Relaxed structures: KCuFCl2

Films of KCuFCl2 with (100) faces were cut to different thicknesses. Each has the bulk's composition, and bare surfaces. Indices refer to the conventional cell of the ordered crystal (I4/mcm). On the tetragonal axes of the simpler crystal in which F and Cl aren't told apart, (100) is of the type {110}. The in-plane lattice was held at the bulk's, and all atoms relaxed.

KCuFCl2 (I4/mcm), relaxed in PBEsol:
{"group": "I4/mcm", "cell": {"a": 6.958, "c": 7.848}, "sites": [["Cl", "8h", 0.2286, 0.2714, 0], ["Cu", "4d", 0, 0.5, 0], ["F", "4b", 0, 0.5, 0.25], ["K", "4a", 0, 0, 0.25]]}

The (100) surface of KCuFCl2 (I4/mcm), 3.5 Å film, relaxed in r2SCAN:
10
Lattice="7.1489 0 0 0 7.7607 0 0 0 16.176" pbc="T T F"
Cl 1.715 0 6.717
Cl 5.434 3.88 6.717
Cu 0 0 8.088
F 0 1.94 8.088
K 3.574 1.94 8.088
Cu 0 3.88 8.088
F 0 5.821 8.088
K 3.574 5.821 8.088
Cl 5.434 0 9.459
Cl 1.715 3.88 9.459

The (100) surface of KCuFCl2 (I4/mcm), 3.5 Å film, relaxed in PBEsol:
10
Lattice="6.9562 0 0 0 7.8485 0 0 0 16.176" pbc="T T F"
Cl 1.679 0 6.714
Cl 5.277 3.924 6.714
Cu 0 0 8.088
F 0 1.962 8.088
K 3.478 1.962 8.088
Cu 0 3.924 8.088
F 0 5.886 8.088
K 3.478 5.886 8.088
Cl 5.277 0 9.462
Cl 1.679 3.924 9.462

The (100) surface of KCuFCl2 (I4/mcm), 7.0 Å film, relaxed in r2SCAN:
20
Lattice="7.1489 0 0 0 7.7607 0 0 0 19.6612" pbc="T T F"
Cl 1.778 0 6.539
Cl 5.371 3.88 6.539
F 0 1.94 7.943
F 0 5.821 7.943
Cu 0.117 0 7.963
Cu 7.032 3.88 7.963
K 3.574 1.94 8.145
K 3.574 5.821 8.145
Cl 5.598 0 9.448
Cl 1.551 3.88 9.448
Cl 2.024 0 10.213
Cl 5.125 3.88 10.213
K 0 1.94 11.516
K 0 5.821 11.516
Cu 3.691 0 11.699
F 3.574 1.94 11.719
Cu 3.457 3.88 11.699
F 3.574 5.821 11.719
Cl 5.352 0 13.123
Cl 1.797 3.88 13.123

The (100) surface of KCuFCl2 (I4/mcm), 7.0 Å film, relaxed in PBEsol:
20
Lattice="6.9562 0 0 0 7.8485 0 0 0 19.6612" pbc="T T F"
Cl 1.735 0 6.565
Cl 5.222 3.924 6.565
Cu 0.128 0 8.02
F 0 1.962 7.994
Cu 6.828 3.924 8.02
F 0 5.886 7.994
K 3.478 1.962 8.144
K 3.478 5.886 8.144
Cl 5.429 0 9.478
Cl 1.527 3.924 9.478
Cl 1.951 0 10.184
Cl 5.005 3.924 10.184
K 0 1.962 11.517
K 0 5.886 11.517
Cu 3.606 0 11.641
Cu 3.35 3.924 11.641
F 3.478 1.962 11.668
F 3.478 5.886 11.668
Cl 5.213 0 13.096
Cl 1.743 3.924 13.096

The (100) surface of KCuFCl2 (I4/mcm), 10.5 Å film, relaxed in r2SCAN:
30
Lattice="7.1489 0 0 0 7.7607 0 0 0 23.1465" pbc="T T F"
Cl 1.734 0 6.46
Cl 5.415 3.88 6.46
Cu 0.117 0 7.943
F 0 1.94 7.909
Cu 7.031 3.88 7.943
F 0 5.821 7.909
K 3.574 1.94 8.053
K 3.574 5.821 8.053
Cl 5.585 0 9.429
Cl 1.564 3.88 9.429
Cl 1.963 0 10.032
Cl 5.186 3.88 10.032
Cu 3.574 0 11.573
K 0 1.94 11.573
F 3.574 1.94 11.573
Cu 3.574 3.88 11.573
K 0 5.821 11.573
F 3.574 5.821 11.573
Cl 5.186 0 13.114
Cl 1.963 3.88 13.114
Cl 1.564 0 13.717
Cl 5.585 3.88 13.717
K 3.574 1.94 15.094
K 3.574 5.821 15.094
Cu 7.031 0 15.204
F 0 1.94 15.238
Cu 0.117 3.88 15.204
F 0 5.821 15.238
Cl 5.415 0 16.686
Cl 1.734 3.88 16.686

The (100) surface of KCuFCl2 (I4/mcm), 10.5 Å film, relaxed in PBEsol:
30
Lattice="6.9562 0 0 0 7.8485 0 0 0 23.1465" pbc="T T F"
Cl 1.695 0 6.517
Cl 5.261 3.924 6.517
Cu 0.128 0 8.026
F 0 1.962 7.985
Cu 6.828 3.924 8.026
F 0 5.886 7.985
K 3.478 1.962 8.078
K 3.478 5.886 8.078
Cl 5.408 0 9.481
Cl 1.548 3.924 9.481
Cl 1.896 0 10.035
Cl 5.061 3.924 10.035
Cu 3.478 0 11.573
K 0 1.962 11.573
F 3.478 1.962 11.573
Cu 3.478 3.924 11.573
K 0 5.886 11.573
F 3.478 5.886 11.573
Cl 5.061 0 13.112
Cl 1.896 3.924 13.112
Cl 1.548 0 13.665
Cl 5.408 3.924 13.665
Cu 6.828 0 15.12
K 3.478 1.962 15.068
Cu 0.128 3.924 15.12
K 3.478 5.886 15.068
F 0 1.962 15.162
F 0 5.886 15.162
Cl 5.261 0 16.63
Cl 1.695 3.924 16.63

The (100) surface of KCuFCl2 (I4/mcm), 13.9 Å film, relaxed in r2SCAN:
40
Lattice="7.1489 0 0 0 7.7607 0 0 0 26.6318" pbc="T T F"
Cl 1.721 0 6.406
Cl 5.428 3.88 6.406
Cu 0.118 0 7.902
F 0 1.94 7.867
Cu 7.031 3.88 7.902
F 0 5.821 7.867
K 3.574 1.94 7.996
K 3.574 5.821 7.996
Cl 5.586 0 9.385
Cl 1.562 3.88 9.385
Cl 1.986 0 9.963
Cl 5.163 3.88 9.963
K 0 1.94 11.505
F 3.574 1.94 11.53
K 0 5.821 11.505
F 3.574 5.821 11.53
Cu 3.561 0 11.554
Cu 3.587 3.88 11.554
Cl 5.19 0 13.096
Cl 1.959 3.88 13.096
Cl 1.616 0 13.536
Cl 5.533 3.88 13.536
Cu 7.136 0 15.078
F 0 1.94 15.102
K 3.574 1.94 15.127
Cu 0.013 3.88 15.078
F 0 5.821 15.102
K 3.574 5.821 15.127
Cl 5.561 0 16.669
Cl 1.588 3.88 16.669
Cl 2.012 0 17.247
Cl 5.137 3.88 17.247
K 0 1.94 18.635
K 0 5.821 18.635
Cu 3.693 0 18.73
Cu 3.456 3.88 18.73
F 3.574 1.94 18.765
F 3.574 5.821 18.765
Cl 5.296 0 20.225
Cl 1.853 3.88 20.225

The (100) surface of KCuFCl2 (I4/mcm), 13.9 Å film, relaxed in PBEsol:
40
Lattice="6.9562 0 0 0 7.8485 0 0 0 26.6318" pbc="T T F"
Cl 1.674 0 6.511
Cl 5.282 3.924 6.511
Cu 0.129 0 8.044
F 0 1.962 8.004
Cu 6.827 3.924 8.044
F 0 5.886 8.004
K 3.478 1.962 8.06
K 3.478 5.886 8.06
Cl 5.403 0 9.494
Cl 1.554 3.924 9.494
Cl 1.921 0 9.999
Cl 5.035 3.924 9.999
K 0 1.962 11.532
K 0 5.886 11.532
Cu 3.469 0 11.594
F 3.478 1.962 11.572
Cu 3.487 3.924 11.594
F 3.478 5.886 11.572
Cl 5.081 0 13.133
Cl 1.875 3.924 13.133
Cl 1.603 0 13.499
Cl 5.354 3.924 13.499
Cu 6.947 0 15.037
Cu 0.009 3.924 15.037
F 0 1.962 15.06
K 3.478 1.962 15.099
F 0 5.886 15.06
K 3.478 5.886 15.099
Cl 5.4 0 16.632
Cl 1.557 3.924 16.632
Cl 1.925 0 17.138
Cl 5.032 3.924 17.138
Cu 3.608 0 18.588
K 0 1.962 18.571
F 3.478 1.962 18.628
Cu 3.349 3.924 18.588
K 0 5.886 18.571
F 3.478 5.886 18.628
Cl 5.152 0 20.121
Cl 1.804 3.924 20.121
